Relaxed structures: F-43m GaAs(110) on P21/c XeF4(10-2)

2 cells of GaAs(110) on 1 of XeF4(10-2), with [001] along [010]; the film is strained by +2.4% and −0.1% in the plane and −0.3% along its normal. The learned potential PET-MAD placed the film on the substrate, for up to three pairs of terminations. DFT then relaxed up to 6 Å on each side of the interface, with the rest of the substrate held and the rest of the film rigid, and the same atoms of each slab alone.

The interface (24 As, 48 F, 24 Ga and 12 Xe atoms), relaxed in r2SCAN+rVV10:
108
Lattice="5.6463 0 0 0 8.1828 0 0 0 57.6" pbc="T T F"
F 2.789 3.119 6.81
F 5.574 7.158 6.79
F 3.552 0.876 8.284
F 4.872 4.936 8.319
Xe 2.778 2.646 8.709
Xe 5.625 6.726 8.699
F 0.726 0.339 9.065
F 2.031 4.431 9.118
F 5.544 2.8 10.215
F 2.9 6.917 10.218
F 2.749 2.178 10.637
F 0.058 6.29 10.633
F 4.854 0.575 11.747
F 3.62 4.68 11.734
Xe 5.646 2.336 12.149
Xe 2.806 6.428 12.148
F 0.804 4.1 12.538
F 1.997 0.003 12.552
F 2.936 2.45 13.64
F 5.534 6.541 13.64
F 0.113 1.843 14.065
F 2.71 5.934 14.065
F 3.715 0.147 15.044
F 4.755 4.238 15.044
Xe 2.823 1.839 15.514
Xe 0 5.931 15.514
F 1.931 3.532 15.984
F 0.892 7.624 15.984
F 5.534 1.836 16.963
F 2.936 5.928 16.963
F 2.71 1.229 17.389
F 0.113 5.321 17.389
F 3.715 3.625 18.368
F 4.755 7.716 18.368
Xe 0 1.226 18.838
Xe 2.823 5.318 18.838
F 0.892 2.919 19.308
F 1.931 7.011 19.308
F 2.936 1.223 20.287
F 5.534 5.315 20.287
F 0.113 0.616 20.712
F 2.71 4.708 20.712
F 3.683 7.166 21.679
F 4.82 3.094 21.791
Xe 2.907 0.709 22.178
Xe 0.004 4.838 22.186
F 0.846 6.569 22.401
F 2.133 2.45 22.662
F 0.069 0.63 23.399
F 2.873 5.561 23.824
F 2.893 0.231 24.102
F 0.102 4.373 24.115
F 5.545 7.119 25.081
Xe 0.114 1.099 25.351
Xe 2.641 5.509 25.839
F 3.026 2.381 26.283
F 5.59 2.693 27.478
F 0.161 5.822 27.637
Ga 3.832 2.94 27.752
F 1.808 0.131 27.895
F 4.278 8.019 28.533
As 2.761 4.889 28.616
As 2.868 0.941 28.992
Ga 4.744 6.127 28.996
As 0.082 2.402 30.646
Ga 1.569 4.378 30.842
As 0.328 6.513 31.003
Ga 1.556 0.471 31.083
Ga 4.581 2.446 32.81
As 3.086 4.425 32.809
As 3.139 0.409 32.915
Ga 4.436 6.487 32.896
Ga 1.669 0.374 34.856
As 0.275 2.421 34.856
Ga 1.669 4.466 34.856
As 0.275 6.512 34.856
As 3.098 0.375 36.848
Ga 4.492 2.42 36.848
As 3.098 4.466 36.848
Ga 4.492 6.512 36.848
Ga 1.669 0.374 38.84
As 0.275 2.421 38.84
Ga 1.669 4.466 38.84
As 0.275 6.512 38.84
As 3.098 0.375 40.832
Ga 4.492 2.42 40.832
As 3.098 4.466 40.832
Ga 4.492 6.512 40.832
Ga 1.669 0.374 42.824
As 0.275 2.421 42.824
Ga 1.669 4.466 42.824
As 0.275 6.512 42.824
As 3.098 0.375 44.816
Ga 4.492 2.42 44.816
As 3.098 4.466 44.816
Ga 4.492 6.512 44.816
Ga 1.655 0.375 46.793
As 0.251 2.421 46.821
Ga 1.655 4.466 46.793
As 0.251 6.512 46.821
As 3.108 0.372 48.788
As 3.108 4.463 48.788
Ga 4.504 2.418 48.877
Ga 4.504 6.51 48.877
Ga 1.264 0.37 50.362
Ga 1.264 4.461 50.362
As 0.092 2.414 51.018
As 0.092 6.505 51.018

The slab of P21/c XeF4(10-2) alone (48 F and 12 Xe atoms), relaxed in r2SCAN+rVV10:
60
Lattice="5.6463 0 0 0 8.1828 0 0 0 34.56" pbc="T T F"
F 2.789 3.119 6.911
F 5.574 7.158 6.891
F 3.552 0.876 8.385
F 4.872 4.936 8.419
Xe 2.778 2.646 8.81
Xe 5.625 6.726 8.8
F 0.726 0.339 9.166
F 2.031 4.431 9.219
F 5.544 2.8 10.316
F 2.9 6.917 10.319
F 2.749 2.178 10.738
F 0.058 6.29 10.734
F 4.854 0.575 11.848
F 3.62 4.68 11.835
Xe 5.646 2.336 12.25
Xe 2.806 6.428 12.249
F 0.804 4.1 12.639
F 1.997 0.003 12.653
F 2.936 2.45 13.741
F 5.534 6.541 13.741
F 0.113 1.843 14.166
F 2.71 5.934 14.166
F 3.715 0.147 15.145
F 4.755 4.238 15.145
Xe 2.823 1.839 15.615
Xe 0 5.931 15.615
F 1.931 3.532 16.085
F 0.892 7.624 16.085
F 5.534 1.836 17.064
F 2.936 5.928 17.064
F 2.71 1.229 17.489
F 0.113 5.321 17.489
F 3.715 3.625 18.469
F 4.755 7.716 18.469
Xe 0 1.226 18.939
Xe 2.823 5.318 18.939
F 0.892 2.919 19.409
F 1.931 7.011 19.409
F 2.936 1.223 20.388
F 5.534 5.315 20.388
F 0.113 0.616 20.813
F 2.71 4.708 20.813
F 4.823 3.076 21.858
F 3.652 7.168 21.851
Xe 2.836 0.715 22.285
Xe 5.639 4.808 22.285
F 2.024 2.448 22.703
F 0.805 6.543 22.697
F 5.565 0.86 23.829
F 2.914 4.964 23.825
F 2.746 0.186 24.18
F 0.091 4.288 24.182
F 3.588 2.676 25.285
F 4.905 6.77 25.32
Xe 0 0.358 25.737
Xe 2.847 4.442 25.728
F 0.755 2.117 26.17
F 2.092 6.194 26.188
F 2.8 3.938 27.602
F 0.068 8.06 27.616

The strained slab of F-43m GaAs(110) alone (24 As and 24 Ga atoms), relaxed in r2SCAN+rVV10:
48
Lattice="5.6463 0 0 0 8.1828 0 0 0 35.84" pbc="T T F"
As 2.68 0.646 6.739
As 2.68 4.737 6.739
Ga 3.852 2.692 7.393
Ga 3.851 6.784 7.393
Ga 1.448 0.65 8.879
Ga 1.448 4.741 8.879
As 0.051 2.695 8.966
As 0.051 6.787 8.966
As 2.844 0.653 10.934
As 2.843 4.745 10.934
Ga 4.248 2.699 10.962
Ga 4.248 6.79 10.962
Ga 1.436 0.652 12.939
As 0.043 2.699 12.939
Ga 1.436 4.744 12.939
As 0.043 6.79 12.939
As 2.866 0.653 14.931
Ga 4.259 2.698 14.931
As 2.866 4.744 14.931
Ga 4.259 6.789 14.931
Ga 1.436 0.652 16.923
As 0.043 2.699 16.923
Ga 1.436 4.744 16.923
As 0.043 6.79 16.923
As 2.866 0.653 18.915
Ga 4.259 2.698 18.915
As 2.866 4.744 18.915
Ga 4.259 6.789 18.915
Ga 1.436 0.652 20.907
As 0.043 2.699 20.907
Ga 1.436 4.744 20.907
As 0.043 6.79 20.907
As 2.866 0.653 22.899
Ga 4.259 2.698 22.899
As 2.866 4.744 22.899
Ga 4.259 6.789 22.899
Ga 1.422 0.653 24.876
As 0.018 2.699 24.904
Ga 1.422 4.744 24.876
As 0.018 6.79 24.904
As 2.876 0.65 26.871
As 2.876 4.741 26.871
Ga 4.272 2.696 26.96
Ga 4.272 6.787 26.96
Ga 1.032 0.647 28.445
Ga 1.032 4.739 28.445
As 5.506 2.692 29.101
As 5.506 6.783 29.101
